Relaxed surfaces of NbAlMn2C2 (P63/mmc)

Miller indices refer to the conventional cell with roughly a = 3.0 Å, c = 17.2 Å. A slab's termination, or an adsorbate's site, needn't be the most stable one. Unless it was free, the lattice is the bulk crystal's, which may come from another functional.

A (10-10) slab (8 Al, 16 C, 16 Mn and 8 Nb atoms), relaxed in r2SCAN:
48
Lattice="3.0014 0 0 0 17.6208 0 0 0 27.7766" pbc="T T F"
Al 0 4.406 7.725
Mn 1.501 2.299 8.41
Mn 1.501 6.513 8.41
C 0 1.195 8.978
C 0 7.617 8.978
Nb 1.501 8.864 9.975
Nb 1.501 17.569 9.975
Al 1.501 4.406 10.146
Mn 0 2.302 10.835
Mn 0 6.51 10.835
C 0 10.279 10.764
C 0 16.154 10.764
C 1.501 1.279 11.642
C 1.501 7.534 11.641
Mn 1.501 11.127 11.715
Mn 1.501 15.305 11.715
Al 0 4.405 12.61
Nb 0 8.845 12.583
Al 0 13.214 12.615
Nb 0 17.588 12.583
Mn 1.501 2.285 13.395
Mn 1.501 6.526 13.393
C 1.501 10.208 13.483
C 1.501 16.224 13.483
C 0 1.397 14.294
C 0 7.413 14.294
Mn 0 11.095 14.383
Mn 0 15.336 14.382
Nb 1.501 0.033 15.194
Al 1.501 4.407 15.161
Nb 1.501 8.776 15.194
Al 1.501 13.216 15.167
Mn 0 2.316 16.062
Mn 0 6.494 16.062
C 0 10.087 16.136
C 0 16.342 16.135
Mn 1.501 11.111 16.942
Mn 1.501 15.319 16.942
C 1.501 1.467 17.013
C 1.501 7.342 17.013
Al 0 13.214 17.631
Nb 0 0.052 17.802
Nb 0 8.757 17.802
C 1.501 10.004 18.799
C 1.501 16.426 18.798
Mn 0 11.108 19.367
Mn 0 15.322 19.367
Al 1.501 13.215 20.052

A (0001) slab (2 Al, 4 C, 4 Mn and 2 Nb atoms, net moment 0.2 μB), relaxed in r2SCAN with the first 5 atoms held:
12
Lattice="3.0014 0 0 -1.5007 2.5993 0 0 0 30.3167" pbc="T T F"
Nb 0 0 11.795
C 0 1.733 13.194
Mn 1.501 0.866 14.116
Al 0 0 16.2
Mn 1.501 0.866 18.285
Al 0 0 7.313
Mn 0 1.733 9.459
C 1.501 0.866 10.399
C 0 1.733 19.223
Nb 0 0 20.61
C 1.501 0.866 22.072
Mn 0 1.733 22.904

A (10-11) slab (8 Al, 16 C, 16 Mn and 8 Nb atoms, net moment 0.9 μB), relaxed in r2SCAN with the first 22 atoms held:
48
Lattice="3.0014 0 0 1.5007 17.8115 0 0 0 27.7619" pbc="T T F"
C 3.001 9.594 11.666
Nb 1.501 17.053 11.89
C 1.501 6.7 12.115
Al 3.001 3.599 12.533
C 3.001 15.542 12.543
Mn 1.501 10.38 12.657
Mn 1.501 1.411 13.086
Nb 3.001 7.957 13.176
Mn 1.501 14.504 13.266
Mn 1.501 5.535 13.694
C 3.001 0.373 13.809
Al 3.001 12.315 13.819
C 1.501 9.215 14.237
Nb 3.001 16.674 14.462
C 3.001 6.32 14.686
Al 1.501 3.22 15.105
C 1.501 15.163 15.115
Mn 3.001 10.001 15.229
Mn 3.001 1.032 15.658
Nb 1.501 7.578 15.747
Mn 3.001 14.124 15.837
Mn 3.001 5.155 16.266
Al 3.001 4.276 7.722
Mn 1.501 2.092 8.091
C 3.001 0.919 8.499
Mn 1.501 6.252 8.728
Nb 3.001 17.361 9.317
C 3.001 7.251 9.473
C 1.501 15.84 9.892
Al 1.501 3.927 10.105
Mn 3.001 1.765 10.494
Nb 1.501 8.314 10.654
Mn 3.001 14.86 10.71
Mn 3.001 5.874 11.131
C 1.501 0.656 11.161
Al 1.501 12.653 11.346
Al 1.501 11.934 16.321
C 1.501 0.032 16.458
C 3.001 8.748 16.849
Nb 1.501 16.313 16.996
C 1.501 5.873 17.328
Mn 1.501 9.63 17.798
C 3.001 14.953 17.816
Nb 3.001 7.16 18.303
Mn 1.501 13.795 18.256
Al 3.001 11.668 18.774
C 1.501 8.255 19.482
Mn 3.001 9.302 20.158

A (20-21) slab (16 Al, 32 C, 32 Mn and 16 Nb atoms, net moment 1 μB), relaxed in r2SCAN with the first 50 atoms held:
96
Lattice="3.0014 0 0 1.5007 35.3374 0 0 0 28.6682" pbc="T T F"
Nb 1.501 26.168 11.602
C 3.001 15.923 11.716
C 1.501 7.073 11.932
Al 1.501 30.562 11.927
Mn 3.001 19.633 11.989
Mn 1.501 10.783 12.205
Mn 3.001 23.79 12.296
Nb 1.501 34.955 12.251
Mn 1.501 14.94 12.512
Al 3.001 4.011 12.575
C 3.001 27.5 12.569
C 1.501 18.65 12.786
Nb 3.001 8.404 12.899
C 3.001 33.496 13.012
Al 3.001 12.797 13.223
C 1.501 24.646 13.228
Mn 1.501 1.869 13.285
Nb 3.001 17.191 13.547
Mn 1.501 28.356 13.501
Mn 1.501 6.026 13.592
Mn 1.501 32.513 13.808
C 1.501 9.736 13.866
Al 3.001 21.584 13.871
C 3.001 0.885 14.082
Nb 3.001 25.977 14.195
C 1.501 15.732 14.308
C 3.001 6.881 14.524
Al 3.001 30.371 14.519
Mn 1.501 19.442 14.582
Mn 3.001 10.591 14.798
Nb 3.001 34.764 14.843
Mn 1.501 23.599 14.888
Mn 3.001 14.748 15.104
Al 1.501 3.82 15.167
C 1.501 27.309 15.162
C 3.001 18.459 15.378
Nb 1.501 8.213 15.491
C 1.501 33.305 15.604
Al 1.501 12.606 15.815
C 3.001 24.454 15.82
Mn 3.001 1.677 15.878
Nb 1.501 16.999 16.139
Mn 3.001 28.165 16.094
Mn 3.001 5.834 16.184
Mn 3.001 32.322 16.4
C 3.001 9.545 16.458
Al 1.501 21.393 16.463
C 1.501 0.694 16.674
Nb 1.501 25.786 16.787
C 3.001 15.54 16.9
Al 3.001 4.355 7.724
Mn 1.501 2.204 8.257
Mn 1.501 6.392 8.587
C 3.001 1.063 8.747
Al 3.001 21.93 9.013
C 3.001 7.441 9.252
Mn 1.501 19.797 9.564
Nb 3.001 35.094 9.659
Mn 1.501 23.968 9.86
Al 1.501 4.172 10.131
C 3.001 18.665 10.072
Nb 1.501 8.597 10.345
C 1.501 33.62 10.342
C 3.001 25.028 10.516
Mn 3.001 2.044 10.68
Mn 3.001 6.198 11.002
Nb 1.501 17.382 11
C 3.001 9.978 11.205
Mn 3.001 32.703 11.223
C 1.501 0.981 11.423
Al 1.501 21.764 11.424
Al 1.501 30.175 17.041
C 1.501 6.634 17.183
Mn 3.001 19.215 17.186
Mn 1.501 10.409 17.389
Nb 1.501 34.572 17.39
Mn 3.001 23.437 17.502
Mn 1.501 14.538 17.69
C 3.001 27.037 17.802
Nb 3.001 8.012 18.042
C 1.501 18.291 18.054
Al 3.001 12.42 18.263
C 3.001 33.293 18.32
C 1.501 24.22 18.504
Nb 3.001 16.802 18.698
Mn 1.501 27.992 18.682
Mn 1.501 32.169 18.841
C 1.501 9.161 19.138
Nb 3.001 25.575 19.377
Al 3.001 30.092 19.511
C 1.501 15.504 19.611
Mn 3.001 10.205 19.809
Mn 3.001 14.372 20.119
C 1.501 26.754 20.472
Al 1.501 12.236 20.672
Mn 3.001 27.845 21.07

A (10-12) slab (10 Al, 20 C, 20 Mn and 10 Nb atoms, net moment 1.5 μB), relaxed in r2SCAN:
60
Lattice="3.0014 0 0 0 18.3717 0 0 0 29.3901" pbc="T T F"
Mn 1.501 5.805 7.555
C 0 6.747 8.369
Al 1.501 3.292 8.621
Mn 0 1.113 8.812
C 1.501 18.272 9.052
Nb 1.501 7.684 9.679
Nb 0 16.795 9.665
Mn 0 5.174 9.88
C 1.501 15.219 10.03
Mn 0 14.117 10.702
C 0 8.824 10.802
C 1.501 5.967 10.928
Al 0 2.709 11.012
Mn 1.501 0.464 11.149
Al 1.501 11.873 11.054
C 0 17.625 11.628
Mn 1.501 9.438 11.921
Nb 0 6.981 12.194
Nb 1.501 16.102 12.177
Mn 1.501 4.519 12.366
C 0 14.537 12.659
Mn 1.501 13.447 13.276
Al 1.501 2.008 13.429
C 1.501 8.075 13.399
Al 0 11.195 13.445
C 0 5.146 13.472
Mn 0 18.131 13.604
C 1.501 17 14.208
Mn 0 8.716 14.494
Nb 1.501 6.244 14.695
Nb 0 15.43 14.695
Mn 0 3.771 14.896
C 1.501 13.859 15.182
Mn 0 12.728 15.786
Al 0 1.292 15.945
C 0 7.342 15.918
C 1.501 4.412 15.991
Al 1.501 10.479 15.961
Mn 1.501 17.412 16.114
C 0 16.323 16.732
Mn 1.501 7.969 17.024
Nb 0 5.506 17.196
Nb 1.501 14.757 17.213
Mn 1.501 3.05 17.469
C 0 13.234 17.762
Mn 1.501 12.024 18.241
Al 1.501 0.615 18.336
Al 0 9.779 18.378
C 1.501 6.52 18.462
C 0 3.663 18.588
Mn 0 16.742 18.688
C 1.501 15.64 19.36
Mn 0 7.314 19.51
Nb 1.501 4.803 19.711
Nb 0 14.064 19.725
C 1.501 12.588 20.338
Mn 0 11.375 20.578
Al 1.501 9.195 20.769
C 0 5.74 21.021
Mn 1.501 6.682 21.835
